Relaxed crystal structures

Rh (Fm-3m), no spin, relaxed in r2SCAN:
{"group": "Fm-3m", "cell": {"a": 3.8}, "sites": [["Rh", "4a", 0, 0, 0]]}

Al (Fm-3m), no spin, relaxed in r2SCAN:
{"group": "Fm-3m", "cell": {"a": 3.993}, "sites": [["Al", "4a", 0, 0, 0]]}
